Relaxed structures: Al3Sc(111) on MgF2(110) (rutile structure)

The metal film is strained to fit the substrate, and the learned potential PET-MAD placed it. DFT then relaxed the substrate's upper half and the film's two nearest planes, with the rest of the film rigid.

The substrate's slab alone (72 F and 36 Mg atoms), relaxed in r2SCAN+rVV10:
108
Lattice="0 6.0764 0 -19.5342 0 0 0 0 29.2594" pbc="T T F"
F -16.277 3.034 5.5
F -9.766 3.034 5.5
F -3.255 3.034 5.5
F -16.277 6.072 5.5
F -9.766 6.072 5.5
F -3.255 6.072 5.5
Mg -16.276 1.515 6.635
Mg -9.764 1.515 6.635
Mg -3.253 1.515 6.635
Mg -16.276 4.553 6.635
Mg -9.764 4.553 6.635
Mg -3.253 4.553 6.635
F -18.304 1.516 6.673
F -14.247 1.516 6.669
F -11.793 1.516 6.673
F -7.736 1.516 6.669
F -5.281 1.516 6.673
F -1.224 1.516 6.669
F -18.304 4.554 6.673
F -14.247 4.554 6.669
F -11.793 4.554 6.673
F -7.736 4.554 6.669
F -5.281 4.554 6.673
F -1.224 4.554 6.669
Mg -19.531 3.035 6.85
Mg -13.02 3.035 6.85
Mg -6.509 3.035 6.85
Mg -19.531 6.073 6.85
Mg -13.02 6.073 6.85
Mg -6.509 6.073 6.85
F -16.276 3.036 8.052
F -9.764 3.036 8.052
F -3.253 3.036 8.052
F -16.276 6.074 8.052
F -9.764 6.074 8.052
F -3.253 6.074 8.052
F -13.022 0 8.766
F -6.511 0 8.766
F 0.001 0 8.766
F -13.022 3.038 8.766
F -6.511 3.038 8.766
F 0.001 3.038 8.766
Mg -16.278 0 10.04
Mg -9.767 0 10.04
Mg -3.256 0 10.04
F -17.563 1.519 10.04
F -14.994 1.519 10.04
Mg -13.023 1.519 10.04
F -11.052 1.519 10.04
F -8.483 1.519 10.04
Mg -6.511 1.519 10.04
F -4.54 1.519 10.04
F -1.971 1.519 10.04
Mg 0 1.519 10.04
Mg -16.278 3.038 10.04
Mg -9.767 3.038 10.04
Mg -3.256 3.038 10.04
F -17.563 4.557 10.04
F -14.994 4.557 10.04
Mg -13.023 4.557 10.04
F -11.052 4.557 10.04
F -8.483 4.557 10.04
Mg -6.511 4.557 10.04
F -4.54 4.557 10.04
F -1.971 4.557 10.04
Mg 0 4.557 10.04
F -13.023 0 11.314
F -6.511 0 11.314
F 0 0 11.314
F -13.023 3.038 11.314
F -6.511 3.038 11.314
F 0 3.038 11.314
F -16.276 3.036 12.028
F -9.764 3.036 12.028
F -3.253 3.036 12.028
F -16.276 6.074 12.028
F -9.764 6.074 12.028
F -3.253 6.074 12.028
Mg -19.53 3.035 13.231
Mg -13.019 3.035 13.231
Mg -6.507 3.035 13.231
Mg -19.53 6.074 13.231
Mg -13.019 6.074 13.231
Mg -6.507 6.074 13.231
F -18.303 1.516 13.408
Mg -16.275 1.515 13.445
F -14.246 1.516 13.411
F -11.791 1.516 13.408
Mg -9.763 1.515 13.445
F -7.734 1.516 13.411
F -5.28 1.516 13.408
Mg -3.252 1.515 13.445
F -1.223 1.516 13.411
F -18.303 4.554 13.408
Mg -16.275 4.553 13.445
F -14.246 4.554 13.411
F -11.791 4.554 13.408
Mg -9.763 4.553 13.445
F -7.734 4.554 13.411
F -5.28 4.554 13.408
Mg -3.252 4.553 13.445
F -1.223 4.554 13.411
F -16.276 3.034 14.579
F -9.764 3.034 14.579
F -3.253 3.034 14.579
F -16.276 6.072 14.579
F -9.764 6.072 14.579
F -3.253 6.072 14.579

The strained film alone (48 Al and 16 Sc atoms), relaxed in r2SCAN+rVV10:
64
Lattice="0 6.0764 0 -19.5342 0 0 0 0 29.2594" pbc="T T F"
Al -18.264 0.834 16.609
Al -8.497 0.834 16.609
Al -13.38 3.872 16.609
Al -3.613 3.872 16.609
Al -15.816 2.254 16.672
Al -6.049 2.254 16.672
Al -10.933 2.45 16.672
Al -1.165 2.45 16.672
Al -10.933 5.292 16.672
Al -1.166 5.292 16.672
Al -15.816 5.489 16.672
Al -6.049 5.489 16.672
Sc -13.334 0.833 16.779
Sc -3.567 0.833 16.779
Sc -18.217 3.871 16.779
Sc -8.45 3.871 16.779
Al -15.032 0.832 19.074
Sc -10.156 0.832 19.091
Al -5.265 0.832 19.074
Sc -0.389 0.832 19.091
Al -17.449 2.295 19.059
Al -7.682 2.295 19.059
Al -12.566 2.408 19.059
Al -2.799 2.408 19.059
Sc -15.039 3.871 19.091
Al -10.148 3.871 19.074
Sc -5.272 3.871 19.091
Al -0.381 3.871 19.074
Al -12.565 5.333 19.059
Al -2.798 5.333 19.059
Al -17.449 5.446 19.059
Al -7.682 5.446 19.059
Sc -16.665 0.832 21.445
Al -11.781 0.832 21.445
Sc -6.898 0.832 21.445
Al -2.014 0.832 21.445
Al -19.107 2.351 21.445
Al -14.223 2.351 21.445
Al -9.34 2.351 21.445
Al -4.456 2.351 21.445
Al -16.665 3.87 21.445
Sc -11.781 3.87 21.445
Al -6.898 3.87 21.445
Sc -2.014 3.87 21.445
Al -19.107 5.39 21.445
Al -14.223 5.39 21.445
Al -9.34 5.39 21.445
Al -4.456 5.39 21.445
Al -18.293 0.832 23.8
Sc -13.409 0.832 23.8
Al -8.526 0.832 23.8
Sc -3.642 0.832 23.8
Al -15.851 2.351 23.8
Al -10.968 2.351 23.8
Al -6.084 2.351 23.8
Al -1.2 2.351 23.8
Sc -18.293 3.87 23.8
Al -13.409 3.87 23.8
Sc -8.526 3.87 23.8
Al -3.642 3.87 23.8
Al -15.851 5.39 23.8
Al -10.968 5.39 23.8
Al -6.084 5.39 23.8
Al -1.2 5.39 23.8
